Relaxed point defects in CaSn3O7 (Cc)

Each is one defect in a periodic cell, named by the atoms that it adds and removes. Nearby atoms may have rearranged, and its site needn't be the most stable one. Unless it was free, the lattice is the bulk crystal's, which may come from another functional.

Sn in place of one O atom (Ca8O55Sn25, charge +4), loosely relaxed in r2SCAN:
88
Lattice="4.7377 2.6098 9.0244 6.6262 0 -9.1463 3.3131 10.4392 -4.5731" pbc="T T T"
O 8.382 7.5 -10.019
O 9.551 10.398 -9.579
Sn 8.292 3.949 -8.966
Sn 8.216 9.15 -8.803
O 11.818 10.67 -7.885
O 6.647 8.149 -7.796
O 9.995 8.513 -7.781
Ca 9.806 6.315 -7.712
O 7.775 5.079 -7.39
O 7.872 10.491 -7.356
Sn 5.396 3.721 -7.252
Sn 6.531 6.522 -6.608
Sn 6.568 1.177 -6.523
Sn 11.569 9.162 -6.536
O 10.123 4.986 -5.701
O 8.321 1.909 -5.585
O 8.257 7.05 -5.589
O 10.16 10.173 -5.568
O 4.928 2.303 -5.474
O 6.084 4.775 -5.472
O 5.055 7.397 -5.415
O 11.508 7.43 -5.391
Ca 8.11 9.295 -5.308
Ca 8.195 4.034 -5.135
O 6.198 10.421 -5.074
Sn 9.913 6.549 -4.518
Sn 4.924 9.115 -4.265
Sn 13.103 11.711 -4.294
Sn 9.897 11.712 -4.245
Sn 4.843 3.894 -4.13
O 8.495 10.638 -3.366
O 6.735 3.385 -3.255
O 6.725 8.565 -3.296
O 11.546 10.893 -3.263
O 11.397 5.728 -3.183
O 3.359 8.144 -3.217
O 3.276 2.98 -3.109
O 9.757 3.034 -3.133
O 8.675 5.61 -3.142
O 12.972 8.26 -3.053
O 9.846 8.11 -3.004
Ca 6.5 1.142 -2.925
O 4.674 5.3 -2.778
Ca 6.547 6.442 -2.796
O 4.583 10.427 -2.783
Sn 3.246 1.296 -1.957
Sn 3.291 6.522 -2.019
Sn 8.213 9.248 -1.954
Sn 11.514 9.278 -2.02
Sn 8.235 3.802 -1.892
Sn 9.829 6.52 -1.609
O 5.06 1.919 -1.003
O 9.96 4.636 -0.95
O 6.994 5.017 -0.973
O 9.892 10.029 -1.031
O 6.813 10.245 -1.03
O 1.577 2.247 -0.881
O 5.095 7.071 -0.938
O 8.134 7.44 -0.946
O 8.163 2.129 -0.782
O 11.355 7.495 -0.795
O 11.309 12.604 -0.766
Ca 4.952 4.108 -0.633
O 2.984 5.174 -0.577
Ca 4.853 9.24 -0.624
Sn 9.762 11.729 0.235
Sn 6.593 11.711 0.335
Sn 6.695 6.517 0.42
O 3.396 3.342 1.24
O 5.247 5.447 1.284
O 8.242 10.89 1.32
O 8.235 5.616 1.439
O 6.481 2.993 1.486
O 9.635 2.987 1.545
O 6.533 8.263 1.491
O 9.586 8.302 1.473
Ca 3.162 1.167 1.592
Sn 8.05 3.842 2.589
Sn 4.944 3.911 2.606
Sn 8.099 9.175 2.592
O 6.558 10.01 3.607
O 6.523 4.766 3.666
O 4.818 2.205 3.781
O 7.998 7.412 3.845
O 8 12.564 3.786
Sn 6.441 6.532 4.854
O 6.369 3.017 6.052
Sn 4.821 3.74 7.075

Sn in place of one O atom (Ca8O55Sn25, charge +6), loosely relaxed in r2SCAN:
88
Lattice="4.7377 2.6098 9.0244 6.6262 0 -9.1463 3.3131 10.4392 -4.5731" pbc="T T T"
O 8.398 7.446 -9.965
O 9.686 10.426 -9.677
Sn 8.304 9.192 -8.863
Sn 8.191 3.887 -8.812
O 11.896 10.634 -8.014
Ca 9.923 6.352 -7.851
O 6.76 8.253 -7.706
O 9.863 8.565 -7.61
O 6.746 2.914 -7.462
O 7.941 10.639 -7.491
O 7.903 5.342 -7.386
Sn 6.334 1.025 -6.788
Sn 6.604 6.594 -6.563
Sn 11.611 9.107 -6.582
O 4.912 2.278 -5.574
O 10.098 5.05 -5.648
Ca 8.262 9.265 -5.568
O 10.278 10.203 -5.596
Ca 8.241 3.878 -5.543
O 6.122 4.783 -5.395
O 11.532 7.427 -5.36
O 5.096 7.343 -5.291
O 8.076 7.054 -5.171
O 6.277 10.21 -5.172
Sn 9.938 6.551 -4.416
Sn 13.076 11.633 -4.34
Sn 4.919 9.127 -4.218
Sn 9.927 11.641 -4.199
Sn 4.941 3.839 -3.984
O 8.568 10.408 -3.46
O 6.833 3.293 -3.332
O 11.48 5.695 -3.156
Ca 6.649 6.441 -3.161
O 11.569 10.827 -3.242
O 3.33 2.982 -3.094
O 9.805 2.994 -3.095
O 3.356 8.215 -3.117
O 8.764 5.576 -3.011
Ca 6.626 1.104 -2.891
O 9.874 8.061 -2.887
O 6.446 8.61 -2.873
O 4.738 5.356 -2.758
O 4.672 10.665 -2.818
Sn 3.258 1.267 -1.953
Sn 3.292 6.472 -1.95
Sn 11.525 9.214 -1.982
Sn 8.271 3.812 -1.896
Sn 8.211 9.281 -1.882
Sn 9.78 6.522 -1.453
O 6.954 5.061 -1.086
O 6.874 10.529 -1.077
O 9.92 10.053 -0.985
O 9.99 4.614 -0.878
Ca 5.011 9.273 -0.888
O 4.95 1.849 -0.817
O 8.127 2.112 -0.817
O 1.676 2.174 -0.804
O 8.108 7.501 -0.841
O 11.382 12.591 -0.803
O 4.854 7.062 -0.655
O 11.357 7.461 -0.723
Ca 4.977 4.061 -0.637
O 2.955 4.981 -0.564
Sn 9.899 11.75 0.286
Sn 6.614 6.495 0.362
Sn 6.867 11.643 0.581
Ca 3.349 1.12 1.267
O 5.276 5.309 1.296
O 8.199 5.535 1.311
O 9.441 2.912 1.436
O 8.448 10.837 1.45
O 6.383 2.896 1.54
O 6.591 8.22 1.527
O 9.633 8.379 1.49
O 3.106 3.258 1.688
Sn 9.742 6.494 2.094
Sn 7.942 3.805 2.563
Sn 4.888 3.901 2.716
Sn 8.162 9.174 2.687
O 6.579 9.996 3.57
O 6.53 4.762 3.683
O 8.141 7.291 3.755
O 8 12.573 3.836
O 4.924 2.258 3.96
Sn 6.468 6.507 4.884
O 6.402 3.025 6.083
O 6.401 8.262 6.07
Sn 4.875 3.8 7.122

Sn in place of one O atom (Ca8O55Sn25, charge +3, atomic moments summing to 0.8 μB), relaxed in r2SCAN:
88
Lattice="4.7377 2.6098 9.0244 6.6262 0 -9.1463 3.3131 10.4392 -4.5731" pbc="T T T"
O 8.328 7.537 -10.143
O 9.47 10.412 -9.744
Sn 8.189 9.153 -8.852
Sn 8.194 3.854 -8.785
O 11.767 10.667 -7.996
O 6.651 8.137 -7.86
O 9.976 8.531 -7.917
O 6.572 2.872 -7.834
Ca 9.778 6.343 -7.503
O 7.87 10.473 -7.374
O 7.835 5.214 -7.333
Sn 11.519 9.115 -6.682
Sn 6.562 6.561 -6.542
Sn 6.677 1.481 -6.344
O 8.433 2.015 -5.576
O 10.191 5.058 -5.573
O 8.362 7.169 -5.584
O 4.956 7.577 -5.595
O 10.273 10.268 -5.606
O 4.989 2.335 -5.487
O 11.466 7.493 -5.383
Ca 8.184 9.366 -5.253
Ca 8.179 4.197 -5.22
O 6.228 10.45 -5.108
O 6.208 5.284 -5.022
Sn 4.87 9.217 -4.362
Sn 4.884 3.992 -4.258
Sn 9.903 6.61 -4.254
Sn 9.892 11.766 -4.231
Sn 13.082 10.566 -3.953
O 6.711 3.297 -3.395
O 3.299 2.961 -3.279
O 8.518 5.552 -3.292
O 11.551 5.787 -3.272
O 6.622 8.638 -3.256
O 8.499 10.683 -3.324
O 3.623 7.954 -3.16
O 12.97 8.53 -3.154
O 9.781 3.093 -3.147
O 11.313 10.776 -3.094
O 9.79 8.254 -3.03
Ca 6.466 1.148 -2.93
Ca 6.45 6.458 -2.946
O 4.381 10.555 -2.865
O 4.596 5.172 -2.679
Sn 8.148 3.974 -2.1
Sn 3.236 1.327 -2.025
Sn 8.205 9.179 -1.953
Sn 11.342 9.076 -1.854
Sn 3.347 6.425 -1.804
O 6.836 5.021 -1.06
O 6.805 10.267 -1.059
O 5.063 1.885 -1.025
O 1.661 2.315 -0.988
O 9.845 4.666 -0.927
O 5.055 7.111 -0.91
O 9.804 9.979 -0.901
O 11.306 7.347 -0.771
O 8.138 7.432 -0.794
Ca 4.813 9.295 -0.806
O 11.316 12.66 -0.815
O 8.108 2.4 -0.745
Ca 4.86 4.029 -0.584
O 2.86 5.126 -0.44
Sn 9.762 11.752 0.23
Sn 6.584 6.483 0.342
Sn 9.726 6.575 0.26
Sn 6.601 11.748 0.344
Sn 9.792 2.973 0.37
O 3.369 3.296 1.327
O 5.177 5.433 1.274
O 8.232 5.639 1.292
O 8.218 10.883 1.274
O 6.502 8.221 1.426
O 6.486 3.04 1.51
O 9.702 8.217 1.503
Ca 3.157 1.111 1.576
Sn 8.149 9.113 2.401
Sn 4.902 3.923 2.64
Sn 8.062 3.993 2.639
O 6.572 9.92 3.37
O 6.521 4.839 3.591
O 8.001 12.822 3.708
O 4.837 2.22 3.792
O 8.002 7.491 3.795
Sn 6.456 6.564 4.746
O 6.365 3.042 6.007
Sn 4.834 4 6.927

Sn in place of one O atom (Ca8O55Sn25, charge +5, atomic moments summing to 0.7 μB), loosely relaxed in r2SCAN:
88
Lattice="4.7377 2.6098 9.0244 6.6262 0 -9.1463 3.3131 10.4392 -4.5731" pbc="T T T"
O 8.367 7.51 -10.03
O 9.547 10.404 -9.544
Sn 8.306 3.916 -9.025
Sn 8.215 9.139 -8.799
O 11.827 10.674 -7.873
O 6.648 8.121 -7.819
O 10.01 8.506 -7.792
Ca 9.837 6.325 -7.697
O 7.426 4.666 -7.368
O 7.888 10.457 -7.335
Sn 5.351 3.853 -7.132
Sn 6.498 6.561 -6.569
Sn 6.584 1.133 -6.496
Sn 11.564 9.157 -6.532
O 10.083 4.962 -5.735
O 8.293 6.991 -5.709
O 8.306 1.909 -5.59
O 10.163 10.163 -5.557
O 5.023 2.384 -5.545
O 6.061 4.893 -5.357
O 5.027 7.438 -5.414
O 11.507 7.406 -5.412
Ca 8.127 9.269 -5.287
Ca 8.165 4.017 -5.089
O 6.218 10.415 -5.067
Sn 9.929 6.516 -4.521
Sn 4.926 9.133 -4.261
Sn 13.105 11.715 -4.299
Sn 9.897 11.713 -4.249
Sn 4.851 3.904 -4.063
O 8.496 10.643 -3.37
O 6.743 8.542 -3.319
O 11.549 10.912 -3.259
O 6.729 3.379 -3.232
O 11.415 5.7 -3.221
O 3.358 8.162 -3.21
O 3.285 2.946 -3.136
O 9.745 3.043 -3.141
O 8.67 5.619 -3.146
O 9.84 8.1 -3.03
Ca 6.509 1.133 -2.894
Ca 6.526 6.432 -2.79
O 4.609 10.427 -2.772
O 4.646 5.293 -2.715
Sn 3.26 1.271 -1.963
Sn 3.277 6.548 -2.003
Sn 8.206 9.255 -1.965
Sn 11.511 9.276 -2.048
Sn 8.244 3.806 -1.872
Sn 9.818 6.534 -1.607
O 5.065 1.929 -1.012
O 9.983 4.655 -0.953
O 6.999 5.026 -0.967
O 9.893 10.026 -1.046
O 6.811 10.251 -1.033
O 1.587 2.22 -0.91
O 5.099 7.08 -0.928
O 8.138 7.456 -0.939
O 8.167 2.131 -0.778
O 11.375 7.494 -0.842
O 11.326 12.626 -0.767
Ca 4.951 4.118 -0.607
Ca 4.864 9.238 -0.594
O 2.965 5.22 -0.53
Sn 9.766 11.732 0.209
Sn 6.593 11.713 0.334
Sn 6.703 6.536 0.413
O 3.403 3.357 1.214
O 5.267 5.463 1.296
O 8.243 10.912 1.314
O 8.297 5.63 1.391
O 6.485 3.004 1.47
O 9.66 3.01 1.54
O 6.539 8.271 1.5
O 9.57 8.369 1.484
Ca 3.178 1.184 1.593
Sn 8.061 3.84 2.552
Sn 4.949 3.913 2.602
Sn 8.075 9.223 2.599
O 6.552 4.767 3.637
O 6.541 10.006 3.63
O 4.814 2.21 3.769
O 8.033 7.394 3.823
O 8 12.575 3.786
Sn 6.454 6.529 4.833
O 6.379 3.001 6.045
O 6.363 8.251 6.085
Sn 4.822 3.735 7.05

Sn in place of one Ca atom (Ca7O56Sn25, charge +2), loosely relaxed in r2SCAN:
88
Lattice="4.7377 2.6098 9.0244 6.6262 0 -9.1463 3.3131 10.4392 -4.5731" pbc="T T T"
O 8.31 7.521 -10.095
O 9.563 10.465 -9.658
Sn 8.223 9.181 -8.888
Sn 8.196 3.901 -8.846
O 6.603 2.906 -7.87
O 10.015 8.549 -7.879
O 11.819 10.685 -7.943
O 6.676 8.129 -7.82
Ca 9.781 6.373 -7.562
O 7.877 10.461 -7.377
O 7.895 5.078 -7.165
Sn 6.483 1.305 -6.619
Sn 6.536 6.522 -6.59
Sn 11.559 9.151 -6.556
O 8.326 2.211 -5.572
O 10.021 4.879 -5.551
O 8.339 7.095 -5.561
O 10.169 10.208 -5.622
O 4.96 2.304 -5.541
O 5.017 7.452 -5.456
O 11.425 7.377 -5.417
Ca 8.149 9.295 -5.271
Sn 8.116 4.159 -5.166
O 6.303 5.091 -5.121
O 6.216 10.4 -5.087
Sn 4.852 3.908 -4.29
Sn 4.884 9.169 -4.26
Sn 13.076 11.716 -4.323
Sn 9.911 6.548 -4.231
Sn 9.9 11.721 -4.248
O 8.476 5.338 -3.461
O 6.814 3.322 -3.405
O 11.518 5.641 -3.313
O 8.51 10.64 -3.342
O 11.533 10.854 -3.292
O 3.319 2.924 -3.241
O 3.345 8.165 -3.208
O 6.665 8.568 -3.234
O 9.807 3.017 -3.065
O 12.938 8.223 -3.071
Ca 6.494 1.141 -2.955
O 9.786 8.212 -3.048
Ca 6.482 6.391 -2.923
O 4.581 5.234 -2.81
O 4.572 10.536 -2.762
Sn 3.235 1.279 -2.009
Sn 3.222 6.49 -2.004
Sn 11.419 9.155 -2.031
Sn 8.256 3.895 -1.908
Sn 8.225 9.179 -1.934
O 9.869 4.857 -1.075
O 6.844 4.99 -1.064
O 6.817 10.3 -1.052
O 5.048 1.908 -1.021
O 1.679 2.29 -0.956
O 5.023 7.076 -0.986
O 9.871 10.026 -1
O 8.141 2.177 -0.806
O 8.117 7.427 -0.816
O 11.301 12.657 -0.79
Ca 4.814 4.084 -0.652
O 11.315 7.491 -0.703
Ca 4.838 9.278 -0.707
O 2.868 5.203 -0.479
Sn 9.745 6.538 0.226
Sn 9.788 11.745 0.24
Sn 6.57 6.504 0.344
Sn 6.635 11.746 0.371
O 3.394 3.321 1.271
O 5.161 5.446 1.282
O 8.211 5.641 1.261
O 8.263 10.858 1.298
O 6.464 3.016 1.471
O 9.599 3.006 1.49
O 6.488 8.244 1.479
O 9.645 8.221 1.531
Ca 3.203 1.146 1.553
Sn 8.072 3.923 2.516
Sn 8.108 9.143 2.538
Sn 4.908 3.904 2.613
O 6.529 4.793 3.563
O 6.565 10.015 3.558
O 4.837 2.213 3.79
O 7.98 7.428 3.79
O 7.978 12.658 3.816
Sn 6.44 6.514 4.807
O 6.326 3.007 6.079
Sn 4.807 3.924 7.107
